Relaxed structures: Pm-3m CoGa(110) on P4/mmm FePt(001)

4 cells of CoGa(110) on 6 of FePt(001), with [1-10] along [110]; the film is strained by +2.0% and −3.8% in the plane and +0.3% along its normal. The learned potential PET-MAD placed the film on the substrate, for up to three pairs of terminations. DFT then relaxed up to 6 Å on each side of the interface, with the rest of the substrate held and the rest of the film rigid, and the same atoms of each slab alone.

The interface (24 Co, 24 Fe, 24 Ga and 24 Pt atoms), relaxed in r2SCAN+rVV10:
96
Lattice="2.7272 2.7272 0 -8.1816 8.1816 0 0 0 38.4" pbc="T T F"
Pt -1.364 1.364 6.568
Pt 1.364 1.364 6.568
Pt -4.091 4.091 6.568
Pt -1.364 4.091 6.568
Pt -6.818 6.818 6.568
Pt -4.091 6.818 6.568
Fe 0 0 8.423
Fe -2.727 2.727 8.423
Fe 0 2.727 8.423
Fe -5.454 5.454 8.423
Fe -2.727 5.454 8.423
Fe -5.454 8.182 8.423
Pt -1.364 1.364 10.277
Pt 1.364 1.364 10.277
Pt -4.091 4.091 10.277
Pt -1.364 4.091 10.277
Pt -6.818 6.818 10.277
Pt -4.091 6.818 10.277
Fe 0 0 12.132
Fe -2.727 2.727 12.132
Fe 0 2.727 12.132
Fe -5.454 5.454 12.132
Fe -2.727 5.454 12.132
Fe -5.454 8.182 12.132
Pt -1.364 1.364 13.986
Pt 1.364 1.364 13.986
Pt -4.091 4.091 13.986
Pt -1.364 4.091 13.986
Pt -6.818 6.818 13.986
Pt -4.091 6.818 13.986
Fe -2.671 5.395 15.8
Fe -5.454 5.457 15.769
Fe -5.518 8.242 15.806
Fe -2.678 2.679 15.877
Fe 0.001 2.722 15.894
Fe 2.678 2.776 15.883
Pt -4.091 6.817 17.52
Pt -1.379 6.831 17.61
Pt -4.078 9.53 17.614
Pt -1.378 4.101 17.771
Pt -6.809 9.535 17.792
Pt 1.362 4.09 17.87
Fe -2.859 5.585 19.432
Fe -5.314 8.041 19.435
Fe -0.026 2.752 19.547
Fe -5.45 5.451 19.519
Fe -0.217 5.667 19.611
Fe -7.959 7.959 19.621
Ga -4.085 6.805 21.433
Co -1.627 7.075 21.447
Ga -1.927 4.646 21.538
Ga -6.239 8.956 21.547
Co -3.815 9.26 21.453
Co 0.43 5.015 21.735
Co 2.316 3.126 21.754
Ga 0.012 2.704 21.91
Ga -2.72 8.164 23.508
Co -3.072 5.788 23.582
Ga -0.696 6.14 23.615
Co -5.095 7.811 23.586
Ga -4.744 10.187 23.624
Co 1.063 1.652 23.768
Co -1.051 3.767 23.761
Ga 1.368 4.075 23.798
Ga -4.083 6.799 25.624
Co -1.717 7.16 25.64
Co -3.723 9.166 25.643
Ga 0.006 2.71 25.718
Co 2.418 3.025 25.707
Ga -2.071 4.787 25.678
Co 0.321 5.122 25.705
Ga -6.097 8.813 25.681
Co 1.029 1.686 27.676
Co -1.016 3.732 27.676
Ga 1.37 4.073 27.699
Co -3.062 5.777 27.676
Ga -0.676 6.119 27.699
Co -5.107 7.822 27.676
Ga -2.721 8.164 27.699
Ga -4.766 10.209 27.699
Ga 0.005 2.709 29.701
Co 2.392 3.049 29.653
Ga -2.04 4.754 29.701
Co 0.346 5.094 29.653
Ga -4.085 6.799 29.701
Co -1.699 7.14 29.653
Ga -6.131 8.845 29.701
Co -3.744 9.185 29.653
Co 1.029 1.687 31.587
Co -1.016 3.732 31.587
Co -3.062 5.778 31.587
Co -5.107 7.823 31.587
Ga 1.371 4.073 31.909
Ga -0.675 6.119 31.909
Ga -2.72 8.164 31.909
Ga -4.765 10.21 31.909

The strained slab of Pm-3m CoGa(110) alone (24 Co and 24 Ga atoms), relaxed in r2SCAN+rVV10:
48
Lattice="2.7272 2.7272 0 -8.1816 8.1816 0 0 0 24" pbc="T T F"
Ga -0.001 2.707 6.782
Ga -2.047 4.752 6.782
Ga -4.092 6.797 6.782
Ga -6.138 8.843 6.782
Co 2.384 3.048 7.103
Co 0.338 5.093 7.103
Co -1.707 7.138 7.103
Co -3.752 9.184 7.103
Co 1.019 1.682 9.035
Co -1.026 3.728 9.035
Ga 1.36 4.069 8.991
Co -3.071 5.773 9.035
Ga -0.685 6.115 8.991
Co -5.117 7.818 9.035
Ga -2.731 8.16 8.991
Ga -4.776 10.205 8.991
Ga -0.003 2.706 10.99
Co 2.384 3.047 11.014
Ga -2.048 4.752 10.99
Co 0.338 5.092 11.014
Ga -4.093 6.797 10.99
Co -1.707 7.138 11.014
Ga -6.139 8.842 10.99
Co -3.752 9.183 11.014
Co 1.02 1.683 12.984
Co -1.026 3.728 12.984
Ga 1.36 4.07 13.008
Co -3.071 5.774 12.984
Ga -0.685 6.115 13.008
Co -5.116 7.819 12.984
Ga -2.73 8.161 13.008
Ga -4.776 10.206 13.008
Ga -0.004 2.705 15.009
Co 2.382 3.046 14.962
Ga -2.049 4.751 15.009
Co 0.337 5.091 14.962
Ga -4.095 6.796 15.009
Co -1.708 7.136 14.962
Ga -6.14 8.841 15.009
Co -3.754 9.182 14.962
Co 1.02 1.684 16.896
Co -1.026 3.729 16.896
Co -3.071 5.774 16.896
Co -5.117 7.82 16.896
Ga 1.362 4.07 17.218
Ga -0.684 6.115 17.218
Ga -2.729 8.161 17.218
Ga -4.774 10.206 17.218

The interface (24 Co, 24 Fe, 24 Ga and 24 Pt atoms), relaxed in r2SCAN+rVV10:
96
Lattice="2.7272 2.7272 0 -8.1816 8.1816 0 0 0 40.32" pbc="T T F"
Fe 0 0 7.434
Fe -2.727 2.727 7.434
Fe 0 2.727 7.434
Fe -5.454 5.454 7.434
Fe -2.727 5.454 7.434
Fe -5.454 8.182 7.434
Pt -1.364 1.364 9.289
Pt 1.364 1.364 9.289
Pt -4.091 4.091 9.289
Pt -1.364 4.091 9.289
Pt -6.818 6.818 9.289
Pt -4.091 6.818 9.289
Fe 0 0 11.143
Fe -2.727 2.727 11.143
Fe 0 2.727 11.143
Fe -5.454 5.454 11.143
Fe -2.727 5.454 11.143
Fe -5.454 8.182 11.143
Pt -1.364 1.364 12.998
Pt 1.364 1.364 12.998
Pt -4.091 4.091 12.998
Pt -1.364 4.091 12.998
Pt -6.818 6.818 12.998
Pt -4.091 6.818 12.998
Fe 0 0 14.852
Fe -2.727 2.727 14.852
Fe 0 2.727 14.852
Fe -5.454 5.454 14.852
Fe -2.727 5.454 14.852
Fe -5.454 8.182 14.852
Pt -4.083 4.096 16.705
Pt -1.37 4.087 16.705
Pt 1.352 4.079 16.703
Pt -6.814 6.825 16.705
Pt -4.079 6.83 16.704
Pt -6.823 9.537 16.705
Fe 2.696 2.705 18.545
Fe -0.017 5.427 18.548
Fe -2.703 5.485 18.547
Fe -5.428 8.2 18.549
Fe -0.053 2.675 18.563
Fe -5.404 5.507 18.564
Pt 1.335 1.35 20.342
Pt -4.075 4.119 20.341
Pt -1.373 4.068 20.346
Pt -6.795 6.83 20.346
Pt 1.305 4.031 20.389
Pt -4.03 6.878 20.388
Ga -0.593 2.093 22.572
Co 1.765 2.417 22.623
Ga -2.7 4.087 22.563
Co -0.273 4.449 22.629
Ga -4.79 6.077 22.586
Co -2.393 6.451 22.631
Ga -6.777 8.177 22.562
Co -4.414 8.479 22.636
Co 0.384 1.024 24.634
Co -1.664 3.071 24.635
Ga 0.729 3.415 24.622
Co -3.721 5.099 24.639
Ga -1.329 5.449 24.614
Co -5.769 7.149 24.64
Ga -3.385 7.483 24.63
Ga -5.42 9.542 24.613
Ga -0.645 2.042 26.634
Co 1.74 2.382 26.637
Ga -2.692 4.085 26.635
Co -0.306 4.427 26.637
Ga -4.739 6.129 26.638
Co -2.351 6.47 26.639
Ga -6.784 8.178 26.635
Co -4.399 8.519 26.639
Co 0.376 1.017 28.636
Co -1.67 3.063 28.636
Co -3.715 5.108 28.636
Co -5.76 7.154 28.636
Ga 0.716 3.404 28.66
Ga -1.329 5.45 28.66
Ga -3.374 7.495 28.66
Ga -5.42 9.54 28.66
Co 1.738 2.38 30.614
Co -0.307 4.426 30.614
Co -2.352 6.471 30.614
Co -4.398 8.516 30.614
Ga -0.648 2.04 30.661
Ga -2.693 4.085 30.661
Ga -4.739 6.13 30.661
Ga -6.784 8.176 30.661
Co 0.376 1.018 32.548
Co -1.67 3.064 32.548
Co -3.715 5.109 32.548
Co -5.761 7.154 32.548
Ga 0.718 3.405 32.869
Ga -1.328 5.45 32.869
Ga -3.373 7.495 32.869
Ga -5.419 9.541 32.869
